Relaxed structures from a DFT study of interstitial F in GaN (P63mc)

They can include metastable forms and reference structures, such as a clean host or a free molecule. Learned potentials proposed many of the starting structures, and made any amorphous part.

A periodic cell (FGa78N78, charge +1), relaxed in HSE06:
157
Lattice="11.1469 -2.7582 5.178 -1.5924 -8.2745 10.356 6.3697 -5.5163 -10.356" pbc="T T T"
N 7.965 -6.437 -8.405
Ga 6.372 -7.353 -7.775
N 6.353 -7.365 -5.814
N 9.551 -7.351 -5.816
N 12.743 -7.338 -5.83
N 4.774 -4.608 -5.802
Ga 6.347 -9.204 -5.184
Ga 9.547 -9.186 -5.177
Ga 4.757 -6.451 -5.183
Ga 7.952 -6.445 -5.175
Ga 11.144 -6.431 -5.182
N 12.706 -9.166 -3.272
N 15.955 -9.17 -3.27
N 6.349 -9.209 -3.213
N 9.548 -9.189 -3.225
N 4.754 -6.449 -3.213
N 7.945 -6.447 -3.221
N 11.138 -6.431 -3.229
N 3.186 -3.681 -3.224
N 6.368 -3.689 -3.224
Ga 14.33 -10.012 -2.721
Ga 7.969 -10.11 -2.586
Ga 11.141 -10.106 -2.603
Ga 6.357 -7.363 -2.575
Ga 9.547 -7.352 -2.589
Ga 15.929 -7.352 -2.572
Ga 12.726 -7.342 -2.588
Ga 4.781 -4.594 -2.586
Ga 7.959 -4.606 -2.588
Ga 4.897 -10.192 -2.411
Ga 14.325 -11.956 -0.76
N 14.324 -10.05 -0.782
N 6.37 -12.873 -0.637
N 7.969 -10.11 -0.63
N 11.156 -10.114 -0.646
N 6.368 -7.356 -0.619
N 9.554 -7.356 -0.636
N 12.735 -7.357 -0.635
N 4.784 -4.596 -0.631
N 7.965 -4.597 -0.635
N 11.145 -4.597 -0.633
N 3.188 -1.84 -0.64
N 4.815 -10.13 -0.508
N 3.187 -7.316 -0.511
Ga 7.962 -11.953 -0.003
Ga 11.145 -11.949 -0.021
Ga 9.564 -9.193 -0.002
Ga 12.751 -9.201 -0.021
Ga 7.967 -6.433 0.003
Ga 11.145 -6.436 -0.003
Ga 14.33 -6.439 0.002
Ga 3.189 -3.677 -0.003
Ga 6.376 -3.674 -0.002
Ga 1.6 -0.922 -0.003
Ga 4.787 -11.981 0.052
Ga 3.196 -9.189 0.054
Ga 6.404 -9.181 0.055
Ga 4.804 -6.416 0.054
F 14.764 -11.725 1.101
N 9.555 -14.707 1.946
N 7.961 -11.955 1.949
N 11.153 -11.955 1.937
N 12.758 -9.206 1.945
N 3.19 -3.675 1.949
N 4.783 -11.96 1.988
N 3.185 -9.195 1.988
N 6.384 -9.185 1.993
N 9.567 -9.198 1.954
N 1.58 -6.427 1.986
N 4.789 -6.431 1.992
N 7.967 -6.433 1.959
N 11.145 -6.437 1.951
N 6.376 -3.675 1.952
N 9.554 -3.665 1.951
N 14.344 -11.943 2.491
Ga 6.377 -12.879 2.602
Ga 9.545 -12.872 2.583
Ga 4.783 -10.115 2.601
Ga 7.974 -10.121 2.589
Ga 11.159 -10.116 2.585
Ga 3.182 -7.35 2.6
Ga 9.556 -7.356 2.588
Ga 6.382 -7.347 2.615
Ga 12.737 -7.348 2.577
Ga 1.604 -4.585 2.6
Ga 4.778 -4.586 2.589
Ga 7.967 -4.594 2.586
Ga 11.149 -4.592 2.572
Ga 3.186 -1.837 2.586
Ga 6.365 -1.839 2.575
Ga 12.646 -12.924 2.656
Ga 14.322 -9.972 2.762
N 14.338 -15.612 4.535
N 9.561 -12.867 4.537
N 4.772 -10.122 4.547
N 7.965 -10.128 4.533
N 11.165 -10.119 4.535
N 3.174 -7.356 4.546
N 12.747 -7.358 4.529
N 4.766 -4.586 4.533
N 7.963 -4.593 4.549
N 11.156 -4.589 4.519
N 6.37 -12.881 4.551
N 12.743 -12.87 4.586
N 1.59 -10.118 4.551
N 6.371 -7.354 4.569
N 9.557 -7.356 4.55
N 1.585 -4.589 4.551
Ga 9.558 -9.217 5.144
Ga 11.165 -6.422 5.141
Ga 6.353 -3.661 5.142
Ga 9.573 -3.665 5.142
Ga 12.743 -14.719 5.198
Ga 4.776 -11.962 5.18
Ga 7.962 -11.963 5.18
Ga 11.142 -11.948 5.2
Ga 3.182 -9.196 5.179
Ga 6.37 -9.215 5.154
Ga 12.718 -9.172 5.227
Ga 1.585 -6.432 5.179
Ga 4.759 -6.424 5.153
Ga 7.964 -6.434 5.175
N 12.741 -14.717 7.144
N 7.958 -11.961 7.131
N 11.147 -11.959 7.145
N 3.183 -9.195 7.131
N 6.363 -9.229 7.101
N 9.56 -9.238 7.086
N 1.58 -6.432 7.133
N 4.742 -6.422 7.101
N 11.183 -6.419 7.085
N 7.96 -6.437 7.179
Ga 9.641 -7.407 7.634
Ga 6.287 -7.402 7.655
Ga 9.549 -12.873 7.772
Ga 12.738 -12.877 7.782
Ga 1.592 -10.115 7.765
Ga 4.767 -10.129 7.762
Ga 7.963 -10.123 7.754
Ga 11.147 -10.126 7.781
Ga 0 -7.366 7.764
Ga 3.166 -7.357 7.761
N 6.326 -7.379 9.631
N 9.607 -7.395 9.572
N 4.779 -10.112 9.715
N 7.965 -10.107 9.711
N 11.14 -10.114 9.729
N 3.184 -7.353 9.714
Ga 3.185 -9.193 10.348
Ga 6.372 -9.195 10.334
Ga 9.551 -9.18 10.34
Ga 11.146 -11.954 10.355
Ga 7.962 -11.949 10.352
N 11.148 -11.952 12.304
N 6.372 -9.183 12.29
N 9.551 -9.171 12.306
Ga 7.963 -10.103 12.941

A periodic cell (FGa78N78, charge -1), relaxed in HSE06:
157
Lattice="11.1469 -2.7582 5.178 -1.5924 -8.2745 10.356 6.3697 -5.5163 -10.356" pbc="T T T"
N 7.959 -6.441 -8.396
Ga 6.362 -7.359 -7.771
N 6.367 -7.359 -5.82
N 9.555 -7.354 -5.821
N 12.743 -7.352 -5.823
N 4.796 -4.597 -5.813
Ga 6.371 -9.195 -5.18
Ga 4.773 -6.437 -5.175
Ga 7.956 -6.436 -5.19
Ga 11.149 -6.433 -5.187
N 6.377 -9.195 -3.227
N 9.558 -9.192 -3.244
N 12.741 -9.195 -3.244
N 15.916 -9.191 -3.219
N 4.799 -6.44 -3.222
N 7.955 -6.427 -3.249
N 11.151 -6.434 -3.244
N 3.186 -3.678 -3.229
N 6.368 -3.676 -3.221
Ga 4.789 -10.119 -2.587
Ga 7.975 -10.106 -2.585
Ga 11.149 -10.128 -2.612
Ga 14.323 -10.111 -2.582
Ga 6.383 -7.355 -2.589
Ga 15.921 -7.353 -2.587
Ga 9.548 -7.346 -2.612
Ga 12.754 -7.348 -2.611
Ga 4.772 -4.601 -2.592
Ga 7.96 -4.599 -2.587
N 11.148 -10.191 -0.702
N 9.491 -7.314 -0.701
N 12.81 -7.317 -0.7
N 6.373 -12.867 -0.633
N 4.78 -10.116 -0.633
N 7.96 -10.113 -0.637
N 14.337 -10.117 -0.635
N 3.2 -7.366 -0.603
N 6.358 -7.356 -0.636
N 4.774 -4.598 -0.635
N 7.953 -4.581 -0.636
N 11.149 -4.591 -0.634
N 3.179 -1.842 -0.635
Ga 4.78 -11.952 0.002
Ga 11.148 -11.968 -0.017
Ga 7.966 -11.944 0.003
Ga 14.333 -11.949 0.003
Ga 3.189 -9.201 0.009
Ga 6.376 -9.195 0.004
Ga 9.575 -9.182 0.008
Ga 12.722 -9.184 0.009
Ga 11.15 -6.457 0.009
Ga 4.78 -6.436 0.01
Ga 7.951 -6.427 -0.014
Ga 14.347 -6.427 -0.012
Ga 3.179 -3.681 -0.003
Ga 6.364 -3.674 -0.001
Ga 9.558 -3.682 0.002
Ga 1.596 -0.912 0.009
F 11.148 -8.275 0.781
N 11.145 -11.951 1.943
N 7.961 -6.434 1.946
N 9.552 -14.71 1.951
N 4.775 -11.955 1.955
N 7.947 -11.969 1.956
N 14.35 -11.969 1.956
N 3.178 -9.196 1.959
N 6.345 -9.199 1.958
N 9.461 -9.246 2.024
N 12.831 -9.248 2.024
N 1.591 -6.437 1.95
N 4.781 -6.434 1.961
N 11.147 -6.328 2.025
N 3.184 -3.678 1.951
N 6.369 -3.675 1.952
N 9.546 -3.654 1.955
Ga 6.363 -12.879 2.591
Ga 9.554 -12.864 2.583
Ga 12.739 -12.858 2.581
Ga 4.764 -10.115 2.594
Ga 7.916 -10.139 2.625
Ga 11.145 -10.098 2.58
Ga 14.378 -10.139 2.623
Ga 3.183 -7.354 2.584
Ga 6.378 -7.359 2.586
Ga 9.567 -7.361 2.581
Ga 12.727 -7.363 2.58
Ga 1.589 -4.598 2.581
Ga 4.779 -4.595 2.586
Ga 7.968 -4.598 2.582
Ga 11.147 -4.542 2.623
Ga 3.185 -1.84 2.586
Ga 6.371 -1.835 2.582
N 14.334 -15.623 4.538
N 6.371 -12.871 4.542
N 9.555 -12.869 4.537
N 12.74 -12.863 4.535
N 1.599 -10.097 4.543
N 4.774 -10.112 4.548
N 11.144 -10.114 4.548
N 3.185 -7.351 4.536
N 6.375 -7.359 4.54
N 9.552 -7.354 4.548
N 12.738 -7.355 4.548
N 1.592 -4.596 4.534
N 4.779 -4.596 4.535
N 7.965 -4.596 4.537
N 7.942 -10.126 4.577
N 11.145 -4.572 4.575
Ga 12.743 -14.701 5.165
Ga 4.783 -11.952 5.183
Ga 7.961 -11.962 5.19
Ga 11.146 -11.949 5.176
Ga 3.184 -9.187 5.18
Ga 6.362 -9.194 5.191
Ga 9.548 -9.196 5.17
Ga 12.74 -9.198 5.168
Ga 1.594 -6.433 5.174
Ga 4.781 -6.439 5.164
Ga 7.965 -6.435 5.177
Ga 11.145 -6.429 5.167
Ga 3.185 -3.678 5.169
Ga 6.373 -3.676 5.168
Ga 9.547 -3.668 5.187
N 12.754 -14.7 7.107
N 7.962 -11.959 7.14
N 11.144 -11.953 7.13
N 3.182 -9.195 7.132
N 6.367 -9.197 7.141
N 9.552 -9.196 7.131
N 4.779 -6.454 7.106
N 1.601 -6.427 7.127
N 7.96 -6.435 7.131
N 11.143 -6.437 7.127
Ga 9.556 -12.88 7.775
Ga 12.734 -12.871 7.769
Ga 1.586 -10.117 7.765
Ga 4.773 -10.113 7.77
Ga 7.963 -10.117 7.768
Ga 11.146 -10.114 7.764
Ga 3.187 -7.355 7.764
Ga 6.37 -7.355 7.768
Ga 9.552 -7.356 7.764
Ga 0.012 -7.343 7.769
N 4.773 -10.11 9.723
N 7.965 -10.116 9.721
N 11.15 -10.111 9.719
N 3.175 -7.369 9.717
N 6.381 -7.369 9.719
N 9.557 -7.356 9.719
Ga 11.144 -11.952 10.36
Ga 3.178 -9.197 10.354
Ga 6.373 -9.198 10.354
Ga 9.557 -9.194 10.354
N 11.156 -11.929 12.315
N 6.367 -9.185 12.307
N 9.562 -9.195 12.308
Ga 7.96 -10.099 12.942

A periodic cell (FGa78N78, charge +1), relaxed in DD-r2SCAN (18.4% exact exchange):
157
Lattice="11.0986 -2.7462 5.1569 -1.5855 -8.2385 10.3138 6.342 -5.4924 -10.3138" pbc="T T T"
N 7.93 -6.408 -8.371
Ga 6.344 -7.32 -7.743
N 6.325 -7.332 -5.791
N 9.509 -7.318 -5.793
N 12.688 -7.306 -5.807
N 4.753 -4.587 -5.779
Ga 6.319 -9.164 -5.163
Ga 9.505 -9.145 -5.156
Ga 4.736 -6.422 -5.161
Ga 7.917 -6.416 -5.154
Ga 11.095 -6.403 -5.161
N 12.651 -9.126 -3.259
N 15.885 -9.13 -3.258
N 6.32 -9.169 -3.2
N 9.506 -9.148 -3.213
N 4.732 -6.42 -3.2
N 7.91 -6.418 -3.209
N 11.089 -6.402 -3.216
N 3.172 -3.665 -3.211
N 6.34 -3.672 -3.212
Ga 14.267 -9.97 -2.71
Ga 7.934 -10.065 -2.576
Ga 11.093 -10.061 -2.592
Ga 6.329 -7.33 -2.565
Ga 9.506 -7.319 -2.579
Ga 12.671 -7.31 -2.578
Ga 15.859 -7.32 -2.562
Ga 4.76 -4.573 -2.576
Ga 7.925 -4.585 -2.578
Ga 4.875 -10.148 -2.404
N 14.262 -10.004 -0.78
Ga 14.265 -11.902 -0.745
N 6.341 -12.817 -0.635
N 7.934 -10.065 -0.628
N 11.107 -10.069 -0.644
N 6.34 -7.324 -0.618
N 9.512 -7.323 -0.634
N 12.68 -7.324 -0.633
N 4.763 -4.576 -0.629
N 7.93 -4.576 -0.633
N 11.096 -4.576 -0.631
N 3.174 -1.832 -0.638
N 4.794 -10.086 -0.508
N 3.173 -7.283 -0.51
Ga 7.927 -11.9 -0.003
Ga 11.096 -11.896 -0.02
Ga 9.523 -9.152 -0.002
Ga 12.696 -9.161 -0.021
Ga 7.932 -6.405 0.003
Ga 11.096 -6.408 -0.003
Ga 14.268 -6.411 0.001
Ga 3.175 -3.66 -0.003
Ga 6.348 -3.658 -0.003
Ga 1.593 -0.917 -0.003
Ga 4.766 -11.928 0.052
Ga 3.182 -9.148 0.053
Ga 6.376 -9.141 0.054
Ga 4.783 -6.387 0.053
F 14.709 -11.661 1.095
N 9.513 -14.643 1.937
N 7.925 -11.902 1.94
N 11.103 -11.903 1.929
N 9.525 -9.157 1.945
N 12.703 -9.167 1.936
N 11.096 -6.409 1.942
N 3.175 -3.659 1.94
N 6.348 -3.659 1.943
N 9.513 -3.649 1.942
N 4.761 -11.908 1.979
N 3.171 -9.154 1.979
N 6.355 -9.145 1.984
N 1.573 -6.398 1.977
N 4.768 -6.403 1.983
N 7.932 -6.405 1.951
N 14.278 -11.894 2.489
Ga 12.587 -12.87 2.642
Ga 6.348 -12.823 2.592
Ga 9.502 -12.816 2.573
Ga 4.762 -10.071 2.59
Ga 7.939 -10.077 2.578
Ga 11.11 -10.072 2.574
Ga 3.168 -7.318 2.589
Ga 6.353 -7.315 2.604
Ga 9.514 -7.324 2.577
Ga 12.681 -7.316 2.567
Ga 1.596 -4.565 2.589
Ga 4.757 -4.566 2.578
Ga 7.932 -4.574 2.576
Ga 11.1 -4.572 2.562
Ga 3.172 -1.829 2.576
Ga 6.337 -1.832 2.565
Ga 14.26 -9.928 2.749
N 14.275 -15.544 4.516
N 6.342 -12.824 4.532
N 9.52 -12.811 4.518
N 1.583 -10.073 4.532
N 4.751 -10.077 4.528
N 7.929 -10.084 4.514
N 11.116 -10.074 4.515
N 3.161 -7.323 4.528
N 6.343 -7.321 4.55
N 9.515 -7.324 4.531
N 12.692 -7.326 4.509
N 1.578 -4.569 4.532
N 4.745 -4.566 4.514
N 7.928 -4.573 4.529
N 11.108 -4.568 4.5
N 12.688 -12.814 4.565
Ga 6.342 -9.174 5.134
Ga 9.516 -9.176 5.123
Ga 4.738 -6.396 5.133
Ga 11.117 -6.394 5.12
Ga 6.325 -3.644 5.121
Ga 9.531 -3.649 5.121
Ga 12.687 -14.654 5.177
Ga 4.755 -11.909 5.158
Ga 7.927 -11.91 5.159
Ga 11.093 -11.895 5.178
Ga 3.168 -9.155 5.158
Ga 12.663 -9.132 5.206
Ga 1.578 -6.404 5.157
Ga 7.93 -6.405 5.154
N 12.685 -14.653 7.114
N 7.923 -11.909 7.102
N 11.099 -11.906 7.114
N 3.169 -9.154 7.102
N 6.336 -9.188 7.073
N 9.518 -9.197 7.056
N 1.573 -6.403 7.104
N 4.723 -6.394 7.073
N 7.926 -6.408 7.148
N 11.134 -6.391 7.056
Ga 6.262 -7.368 7.627
Ga 9.598 -7.374 7.604
Ga 9.508 -12.816 7.74
Ga 12.683 -12.821 7.75
Ga 1.585 -10.071 7.733
Ga 4.746 -10.084 7.73
Ga 7.928 -10.079 7.722
Ga 11.098 -10.082 7.749
Ga -0.001 -7.333 7.732
Ga 3.152 -7.324 7.73
N 9.566 -7.363 9.533
N 6.3 -7.345 9.595
N 4.759 -10.068 9.675
N 7.93 -10.063 9.67
N 11.091 -10.07 9.689
N 3.17 -7.321 9.674
Ga 7.928 -11.897 10.309
Ga 11.097 -11.902 10.313
Ga 3.171 -9.153 10.306
Ga 6.345 -9.155 10.292
Ga 9.509 -9.14 10.297
N 6.343 -9.145 12.24
N 11.1 -11.9 12.254
N 9.509 -9.131 12.255
Ga 7.928 -10.059 12.888

A periodic cell (FGa78N78, charge -1), relaxed in DD-r2SCAN (18.4% exact exchange):
157
Lattice="11.0986 -2.7462 5.1569 -1.5855 -8.2385 10.3138 6.342 -5.4924 -10.3138" pbc="T T T"
N 7.924 -6.414 -8.362
Ga 6.333 -7.327 -7.739
N 6.339 -7.327 -5.796
N 9.513 -7.322 -5.797
N 12.687 -7.32 -5.8
N 4.775 -4.577 -5.79
Ga 6.342 -9.155 -5.158
Ga 4.752 -6.41 -5.154
Ga 7.921 -6.409 -5.168
Ga 11.1 -6.406 -5.166
N 6.35 -9.155 -3.213
N 9.516 -9.153 -3.232
N 12.686 -9.155 -3.231
N 15.847 -9.151 -3.206
N 4.778 -6.412 -3.209
N 7.921 -6.399 -3.236
N 11.103 -6.406 -3.231
N 3.171 -3.662 -3.216
N 6.34 -3.66 -3.208
Ga 4.769 -10.076 -2.576
Ga 7.941 -10.062 -2.574
Ga 11.1 -10.085 -2.602
Ga 14.26 -10.067 -2.571
Ga 6.356 -7.323 -2.578
Ga 9.506 -7.315 -2.601
Ga 12.698 -7.317 -2.601
Ga 15.851 -7.321 -2.576
Ga 4.751 -4.581 -2.581
Ga 7.925 -4.579 -2.576
N 11.099 -10.148 -0.7
N 9.448 -7.282 -0.699
N 12.755 -7.284 -0.698
N 6.346 -12.811 -0.63
N 4.76 -10.073 -0.631
N 7.926 -10.069 -0.634
N 14.273 -10.073 -0.632
N 3.186 -7.335 -0.6
N 6.33 -7.325 -0.633
N 4.753 -4.578 -0.632
N 7.918 -4.561 -0.633
N 11.101 -4.573 -0.631
N 3.165 -1.834 -0.632
Ga 4.759 -11.9 0.003
Ga 7.932 -11.892 0.004
Ga 11.099 -11.918 -0.016
Ga 14.271 -11.897 0.003
Ga 3.175 -9.162 0.009
Ga 6.348 -9.155 0.005
Ga 9.534 -9.141 0.009
Ga 12.664 -9.144 0.01
Ga 4.759 -6.408 0.011
Ga 7.916 -6.4 -0.014
Ga 11.101 -6.431 0.01
Ga 14.285 -6.399 -0.012
Ga 3.165 -3.666 -0.003
Ga 6.336 -3.658 -0.001
Ga 9.517 -3.667 0.003
Ga 1.588 -0.908 0.01
F 11.099 -8.239 0.772
N 9.51 -14.646 1.943
N 4.754 -11.903 1.947
N 7.912 -11.917 1.948
N 11.096 -11.899 1.936
N 14.288 -11.917 1.949
N 1.584 -6.409 1.942
N 7.927 -6.406 1.938
N 3.17 -3.663 1.943
N 6.341 -3.66 1.944
N 9.505 -3.638 1.948
N 3.163 -9.157 1.951
N 6.317 -9.16 1.951
N 9.419 -9.206 2.016
N 12.775 -9.208 2.017
N 4.76 -6.407 1.953
N 11.098 -6.301 2.017
Ga 6.335 -12.824 2.581
Ga 9.512 -12.809 2.573
Ga 12.684 -12.803 2.571
Ga 4.743 -10.072 2.584
Ga 7.881 -10.096 2.615
Ga 11.096 -10.054 2.57
Ga 14.315 -10.095 2.614
Ga 3.169 -7.323 2.573
Ga 6.35 -7.328 2.576
Ga 9.525 -7.329 2.571
Ga 12.671 -7.331 2.571
Ga 1.581 -4.578 2.571
Ga 4.758 -4.576 2.575
Ga 7.933 -4.578 2.572
Ga 11.098 -4.522 2.613
Ga 3.171 -1.832 2.576
Ga 6.343 -1.827 2.572
N 14.272 -15.556 4.52
N 6.343 -12.816 4.523
N 9.513 -12.813 4.518
N 12.684 -12.808 4.517
N 1.592 -10.053 4.524
N 4.753 -10.068 4.529
N 11.095 -10.07 4.529
N 3.171 -7.32 4.517
N 6.347 -7.327 4.521
N 9.51 -7.322 4.53
N 12.682 -7.324 4.53
N 1.585 -4.577 4.515
N 4.758 -4.577 4.516
N 7.93 -4.576 4.518
N 7.907 -10.083 4.558
N 11.096 -4.552 4.556
Ga 12.688 -14.638 5.144
Ga 9.506 -9.157 5.15
Ga 12.685 -9.158 5.147
Ga 4.76 -6.412 5.143
Ga 11.096 -6.401 5.147
Ga 3.171 -3.662 5.148
Ga 6.344 -3.661 5.147
Ga 4.762 -11.9 5.162
Ga 7.927 -11.91 5.17
Ga 11.097 -11.897 5.155
Ga 6.334 -9.154 5.17
Ga 3.17 -9.147 5.159
Ga 1.587 -6.405 5.154
Ga 7.93 -6.407 5.156
Ga 9.505 -3.652 5.166
N 12.698 -14.636 7.078
N 7.928 -11.907 7.111
N 11.095 -11.902 7.101
N 3.168 -9.156 7.103
N 6.339 -9.157 7.112
N 9.51 -9.156 7.102
N 1.594 -6.399 7.098
N 4.758 -6.427 7.077
N 7.925 -6.407 7.102
N 11.094 -6.409 7.098
Ga 9.514 -12.825 7.744
Ga 12.678 -12.816 7.738
Ga 1.579 -10.073 7.734
Ga 4.752 -10.07 7.739
Ga 7.928 -10.074 7.737
Ga 11.097 -10.07 7.733
Ga 0.012 -7.311 7.738
Ga 3.173 -7.324 7.733
Ga 6.342 -7.324 7.736
Ga 9.51 -7.324 7.733
N 4.752 -10.067 9.683
N 7.931 -10.073 9.682
N 11.101 -10.068 9.679
N 3.161 -7.338 9.677
N 6.353 -7.338 9.679
N 9.515 -7.325 9.679
Ga 11.096 -11.901 10.319
Ga 3.164 -9.158 10.313
Ga 6.346 -9.159 10.312
Ga 9.515 -9.155 10.312
N 11.107 -11.877 12.264
N 9.52 -9.156 12.258
N 6.339 -9.146 12.257
Ga 7.925 -10.056 12.89

A periodic cell (FGa78N78, charge +1), relaxed in r2SCAN:
157
Lattice="11.1433 -2.7573 5.1844 -1.5919 -8.2718 10.3687 6.3676 -5.5145 -10.3687" pbc="T T T"
N 7.961 -6.434 -8.416
Ga 6.369 -7.35 -7.783
N 6.35 -7.362 -5.822
N 9.547 -7.348 -5.824
N 12.739 -7.335 -5.839
N 4.772 -4.606 -5.811
Ga 6.345 -9.201 -5.188
Ga 9.543 -9.183 -5.183
Ga 4.755 -6.448 -5.187
Ga 7.949 -6.442 -5.18
Ga 11.14 -6.429 -5.188
N 12.702 -9.163 -3.277
N 15.949 -9.167 -3.275
N 6.347 -9.206 -3.217
N 9.545 -9.186 -3.231
N 4.752 -6.445 -3.218
N 7.942 -6.444 -3.227
N 11.134 -6.428 -3.234
N 3.185 -3.679 -3.23
N 6.365 -3.686 -3.23
Ga 14.324 -10.014 -2.723
Ga 7.967 -10.107 -2.588
Ga 11.138 -10.102 -2.605
Ga 6.355 -7.36 -2.577
Ga 9.544 -7.349 -2.592
Ga 12.722 -7.34 -2.592
Ga 15.922 -7.35 -2.575
Ga 4.779 -4.591 -2.588
Ga 7.956 -4.603 -2.591
Ga 4.894 -10.189 -2.416
N 14.319 -10.044 -0.784
Ga 14.321 -11.951 -0.734
N 6.367 -12.869 -0.639
N 7.967 -10.107 -0.632
N 11.152 -10.109 -0.649
N 6.366 -7.353 -0.622
N 9.551 -7.352 -0.638
N 12.731 -7.354 -0.638
N 4.782 -4.593 -0.633
N 7.962 -4.595 -0.638
N 11.142 -4.595 -0.636
N 3.187 -1.839 -0.642
N 4.816 -10.128 -0.51
N 3.186 -7.31 -0.513
Ga 7.959 -11.949 -0.002
Ga 11.139 -11.944 -0.02
Ga 9.561 -9.189 -0.001
Ga 12.746 -9.197 -0.02
Ga 7.964 -6.431 0.003
Ga 11.141 -6.434 -0.003
Ga 14.325 -6.436 0.002
Ga 3.187 -3.675 -0.002
Ga 6.373 -3.672 -0.002
Ga 1.599 -0.921 -0.002
Ga 4.786 -11.977 0.053
Ga 3.197 -9.184 0.052
Ga 6.403 -9.178 0.055
Ga 4.803 -6.412 0.054
F 14.8 -11.699 1.1
N 9.551 -14.703 1.947
N 11.145 -11.95 1.937
N 12.753 -9.203 1.945
N 4.78 -11.956 1.989
N 7.956 -11.95 1.95
N 3.184 -9.191 1.986
N 6.381 -9.182 1.993
N 9.563 -9.194 1.954
N 1.579 -6.424 1.987
N 4.787 -6.429 1.993
N 7.964 -6.431 1.959
N 11.141 -6.434 1.95
N 3.187 -3.674 1.95
N 6.372 -3.674 1.952
N 9.551 -3.664 1.95
N 14.329 -11.944 2.523
Ga 6.373 -12.875 2.607
Ga 9.539 -12.868 2.587
Ga 4.782 -10.111 2.604
Ga 7.97 -10.117 2.593
Ga 11.154 -10.112 2.589
Ga 9.553 -7.353 2.591
Ga 3.18 -7.347 2.603
Ga 6.379 -7.345 2.618
Ga 12.732 -7.345 2.581
Ga 1.602 -4.583 2.604
Ga 4.776 -4.584 2.593
Ga 7.964 -4.592 2.589
Ga 11.145 -4.591 2.576
Ga 3.184 -1.837 2.591
Ga 6.361 -1.84 2.579
Ga 12.635 -12.923 2.653
Ga 14.316 -9.969 2.764
N 14.333 -15.607 4.539
N 9.558 -12.862 4.541
N 7.961 -10.124 4.537
N 11.161 -10.114 4.538
N 12.742 -7.355 4.533
N 4.765 -4.585 4.537
N 11.152 -4.587 4.523
N 6.368 -12.876 4.555
N 12.739 -12.865 4.586
N 1.59 -10.114 4.554
N 4.77 -10.118 4.551
N 3.173 -7.353 4.55
N 6.368 -7.351 4.571
N 9.553 -7.354 4.552
N 1.585 -4.587 4.555
N 7.96 -4.591 4.55
Ga 11.161 -6.419 5.148
Ga 6.351 -3.66 5.149
Ga 9.569 -3.664 5.149
Ga 12.739 -14.714 5.204
Ga 4.774 -11.957 5.187
Ga 7.959 -11.958 5.187
Ga 11.137 -11.942 5.205
Ga 3.181 -9.192 5.186
Ga 6.367 -9.21 5.162
Ga 9.554 -9.212 5.151
Ga 12.713 -9.167 5.234
Ga 1.585 -6.43 5.186
Ga 4.758 -6.422 5.162
Ga 7.961 -6.431 5.18
N 12.736 -14.711 7.15
N 7.955 -11.957 7.138
N 3.182 -9.192 7.138
N 6.361 -9.224 7.11
N 9.556 -9.234 7.093
N 1.58 -6.429 7.14
N 4.742 -6.42 7.11
N 11.178 -6.417 7.092
N 11.144 -11.954 7.15
N 7.957 -6.434 7.179
Ga 9.634 -7.402 7.644
Ga 6.29 -7.396 7.669
Ga 9.546 -12.868 7.782
Ga 12.734 -12.872 7.791
Ga 1.591 -10.111 7.775
Ga 4.765 -10.124 7.772
Ga 7.96 -10.119 7.764
Ga 11.142 -10.122 7.791
Ga 0 -7.363 7.774
Ga 3.165 -7.354 7.772
N 6.324 -7.376 9.648
N 9.605 -7.393 9.582
N 4.777 -10.108 9.725
N 7.962 -10.104 9.721
N 11.136 -10.111 9.739
N 3.183 -7.351 9.724
Ga 6.37 -9.193 10.348
Ga 7.96 -11.945 10.364
Ga 11.142 -11.95 10.368
Ga 3.183 -9.19 10.362
Ga 9.547 -9.178 10.353
N 11.144 -11.948 12.318
N 6.368 -9.184 12.304
N 9.547 -9.169 12.319
Ga 7.96 -10.1 12.957
